Relaxed structures: amorphous Zr61Nb39 oxide

A learned potential made each cell by melting and quenching, and DFT then relaxed it at 0 K.

A cell of the glass, with its volume free (Nb12O68Zr19), relaxed in r2SCAN+rVV10:
99
Lattice="10.7626 0 0 0 10.7626 0 0 0 10.7626" pbc="T T T"
O 9.212 9.674 0.015
O 7.291 7.765 0.117
O 2.612 3.579 0.17
O 8.232 5.07 0.333
Zr 2.766 5.799 0.287
O 4.408 1.262 0.377
Nb 10.015 1.592 0.366
O 6.146 3.663 0.567
O 4.171 8.982 0.619
O 10.406 3.339 0.692
Nb 3.226 10.495 0.677
O 8.112 2.09 0.785
Zr 6.268 5.995 1.143
O 10.301 7.59 1.086
Nb 4.137 3.109 1.181
Zr 9.99 5.573 1.295
O 4.348 5.059 1.459
Nb 8.502 8.593 1.499
O 10.296 0.909 2.04
O 2.12 6.391 2.115
O 8.205 6.71 2.217
Nb 7.192 2.858 2.32
O 7.085 9.415 2.349
O 2.658 0.096 2.368
O 5.445 7.089 2.631
O 5.328 2.45 2.739
O 3.057 3.169 2.695
O 6.739 4.703 2.821
O 8.828 3.441 3.205
O 9.483 9.048 3.341
O 7.65 1.28 3.434
O 10.27 5.58 3.358
Zr 3.427 6.712 3.516
O 3.699 8.706 3.556
Zr 5.767 8.789 3.822
Zr 9.767 1.583 3.912
Zr 8.14 5.559 4.06
Nb 4.195 3.267 4.348
O 4.347 5.09 4.334
O 5.041 10.695 4.314
Zr 2.838 10.447 4.361
O 0.855 0.849 4.456
O 7.681 7.467 4.633
O 3.187 1.704 4.804
O 6.003 2.808 5.024
O 2.155 3.888 5.146
Zr 0.429 5.062 5.07
Nb 8.886 8.963 5.063
O 1.648 9.081 5.148
Zr 6.645 0.804 5.232
O 10.584 2.999 5.187
O 2.137 6.416 5.201
O 9.023 0.268 5.39
O 5.03 7.605 5.432
O 7.013 9.567 5.419
O 6.758 5.262 5.69
O 9.284 5.258 5.788
Nb 1.534 2.081 5.85
O 10.061 7.95 6.081
O 4.162 3.458 6.522
O 2.4 0.422 6.593
Zr 1.314 7.953 6.635
O 7.775 2.125 6.688
Nb 6.087 6.801 6.683
Zr 6.139 3.658 6.948
O 5.476 0.774 7.016
Zr 2.923 5.046 7.041
O 0.67 5.861 7.088
O 0.136 1.155 7.251
O 7.795 7.354 7.423
Nb 9.076 1.001 7.504
O 1.563 3.264 7.485
O 4.985 5.528 7.514
O 3.101 7.4 7.676
Zr 9.342 5.891 7.77
O 8.685 10.011 7.835
O 7.487 4.774 8.211
O 0.955 9.221 8.236
O 5.675 8.116 8.304
Zr 1.815 0.367 8.515
Nb 5.131 0.913 8.801
O 3.364 1.633 8.844
O 6.1 2.633 8.864
O 9.835 4.245 8.894
O 2.599 5.052 8.981
O 9.673 7.461 9.078
Zr 7.583 8.745 9.072
O 3.701 9.996 9.086
O 8.885 1.731 9.261
Nb 3.96 8.063 9.256
Zr 0.999 3.769 9.442
O 6.422 10.404 9.446
O 0.688 1.692 9.785
Zr 7.789 3.536 9.795
Zr 0.312 8.465 10.141
O 2.199 7.624 10.161
O 4.678 6.637 10.337
O 1.485 10.216 10.62
O 0.698 5.497 10.685

A cell of the glass, with its volume free (Nb12O68Zr19), relaxed in r2SCAN+rVV10:
99
Lattice="10.9223 0 0 0 10.9223 0 0 0 10.9223" pbc="T T T"
O 2.548 4.052 0.041
O 9.524 10.167 0.03
Zr 10.263 5.734 0.406
O 0.056 7.737 0.413
Nb 7.693 9.809 0.562
O 9.001 2.103 0.715
O 5.772 6.044 1.211
O 2.193 8.792 1.151
Zr 3.885 5.095 1.274
O 8.401 5.232 1.339
O 2.537 1.546 1.539
O 6.086 8.988 1.462
Zr 0.113 9.653 1.511
Nb 3.315 10.762 1.599
O 0.394 5.511 2.135
O 9.178 8.896 2.125
O 4.952 0.613 2.192
O 7.605 0.075 2.273
Nb 8.669 1.687 2.423
O 10.4 0.653 2.607
O 2.894 6.498 2.588
O 4.208 3.876 2.72
O 1.673 10.349 2.81
O 7.036 2.879 2.861
O 9.509 3.54 3.205
Nb 2.326 8.108 3.175
O 0.416 8.163 3.218
O 3.961 9.469 3.189
Zr 7.723 4.846 3.259
O 1.244 3.066 3.394
Zr 6.065 9.96 3.452
Zr 4.67 2.212 3.579
Nb 0.136 4.489 3.67
O 9.205 6.223 3.847
Nb 9.273 8.09 3.902
Zr 0.969 1.089 4.016
O 6.251 5.907 4.078
O 7.52 8.694 4.108
O 3.091 1.117 4.28
O 6.097 0.859 4.446
O 8.749 1.423 4.512
O 2.852 8.065 4.974
O 5.397 3.174 5.244
Nb 7.294 2.185 5.303
O 7.726 4.074 5.26
O 0.418 5.127 5.417
O 1.267 10.243 5.44
Zr 3.319 10.255 5.409
O 9.98 8.666 5.525
O 5.358 9.668 5.525
O 3.737 5.424 5.684
O 0.485 1.901 5.764
Zr 5.872 5.17 5.792
O 5.271 7.231 6.662
Nb 3.365 6.832 6.765
O 3.151 0.786 6.934
Zr 0.457 9.015 6.917
O 7.394 1.581 7.021
O 1.422 7.195 7.021
O 7.355 5.79 7.192
O 3.425 9.122 7.177
Zr 1.516 1.905 7.406
Zr 0.383 5.31 7.448
Nb 5.663 9.058 7.369
O 7.414 8.561 7.678
O 1.906 3.868 7.817
O 9.97 3.929 7.805
O 9.843 6.826 7.799
O 1.12 10.822 8.113
O 5.305 10.868 8.127
O 5.168 2.881 8.275
O 3.53 5.855 8.349
O 9.99 9.481 8.323
Nb 8.106 6.857 8.417
Zr 6.563 1.482 8.812
Zr 3.256 10.516 8.776
O 8.87 1.104 9.022
Zr 3.7 3.861 9.105
O 4.908 8.613 9.118
O 0.247 1.943 9.186
O 1.95 8.798 9.218
Nb 10.395 0.033 9.384
O 2.815 1.842 9.402
Zr 9.416 3.12 9.511
O 6.358 6.279 9.537
O 0.858 6.036 9.688
O 7.375 3.136 9.772
O 8.804 5.413 9.798
O 6.851 0.097 10.435
Nb 1.822 7.497 10.438
O 7.629 8.219 10.426
O 5.009 4.096 10.701
Zr 6.919 4.852 10.794
Zr 5.533 7.687 10.816
O 3.785 10.493 10.76
O 0.839 0.148 10.915
Zr 1.467 2.327 10.908
O 10.795 3.802 10.905
O 3.566 6.864 10.916

A cell of the glass, with its volume free (Nb12O68Zr19), relaxed in r2SCAN+rVV10:
99
Lattice="10.9807 0 0 0 10.9807 0 0 0 10.9807" pbc="T T T"
Nb 4.677 1.595 0.24
O 1.556 4.48 0.292
O 3.37 5.953 0.294
O 6.847 4.455 0.398
O 6.746 1.729 0.574
Zr 1.289 6.519 0.733
O 7.449 7.256 0.939
Zr 9.144 8.626 0.922
Zr 1.405 0.657 1.105
O 0.074 9.852 1.18
Nb 0.216 3.694 1.425
Nb 3.463 4.301 1.353
O 5.056 8.407 1.632
O 4.84 0.244 1.718
O 1.937 2.599 1.741
O 2.558 9.976 1.722
O 8.455 3.276 1.81
O 8.155 10.172 1.808
O 10.581 1.769 1.961
O 4.748 2.893 1.992
O 5.101 5.319 2.028
O 10.973 5.51 2.022
Zr 8.465 1.106 2.135
Nb 6.563 3.766 2.344
O 1.819 7.605 2.295
Zr 6.157 6.976 2.644
O 10.135 8.115 2.697
Nb 4.267 9.734 2.653
O 2.459 5.023 2.811
Nb 0.907 9.147 2.8
O 1.035 0.168 3.306
O 6.901 2.029 3.352
O 0.142 3.69 3.452
O 7.052 5.094 3.475
O 7.64 7.894 3.886
O 9.461 0.839 4.031
Nb 0.15 1.919 4.014
Nb 1.065 5.495 4.14
O 5.066 8.041 4.106
O 2.812 9.394 4.136
O 5.334 10.553 4.206
O 10.287 6.06 4.689
Zr 9.576 7.844 4.672
O 0.203 9.153 4.68
O 1.865 6.982 4.882
Zr 5.953 1.34 5.119
O 1.694 1.683 5.109
O 4.892 3.062 5.178
Zr 6.588 9.082 5.237
O 4.42 5.974 5.448
Zr 1.571 10.653 5.396
O 7.455 10.879 5.469
O 10.252 2.619 5.602
O 1.528 4.429 5.569
Zr 3.512 7.836 5.631
Zr 9.078 0.939 6.138
O 7.504 2.295 6.273
O 8.49 8.623 6.289
Nb 4.885 4.492 6.366
O 10.884 0.036 6.5
O 5.189 8.792 6.683
O 2.468 9.435 6.683
O 4.901 0.574 6.83
Zr 0.632 3.551 7.144
O 6.593 4.817 7.061
O 9.854 4.862 7.267
Zr 8.206 3.726 7.558
O 2.998 7.072 7.593
O 3.707 4.25 7.764
O 1.461 1.786 7.879
O 10.783 7.644 7.856
O 9.943 2.397 8.035
Nb 4.995 10.23 8.127
O 8.938 0.141 8.157
Zr 9.183 8.966 8.251
Zr 1.819 8.619 8.458
O 6.778 9.776 8.544
O 1.074 4.89 8.608
Nb 0.05 0.874 8.661
O 0.25 9.919 8.872
Zr 10.344 6.026 8.957
O 8.362 7.244 8.964
O 7.514 2.421 9.105
Zr 3.259 5.726 9.142
O 3.537 9.55 9.087
O 5.238 6.238 9.336
O 8.362 4.798 9.415
O 5.421 0.601 9.663
Zr 7.539 0.381 9.816
O 1.74 7.149 9.808
Zr 6.995 6.25 10.13
O 8.731 9.623 10.212
O 0.499 1.248 10.382
Nb 8.266 3.209 10.749
O 4.031 3.342 10.656
O 10.101 3.792 10.836
O 3.056 0.818 10.919
O 10.364 7.036 10.861
O 8.978 1.337 10.975
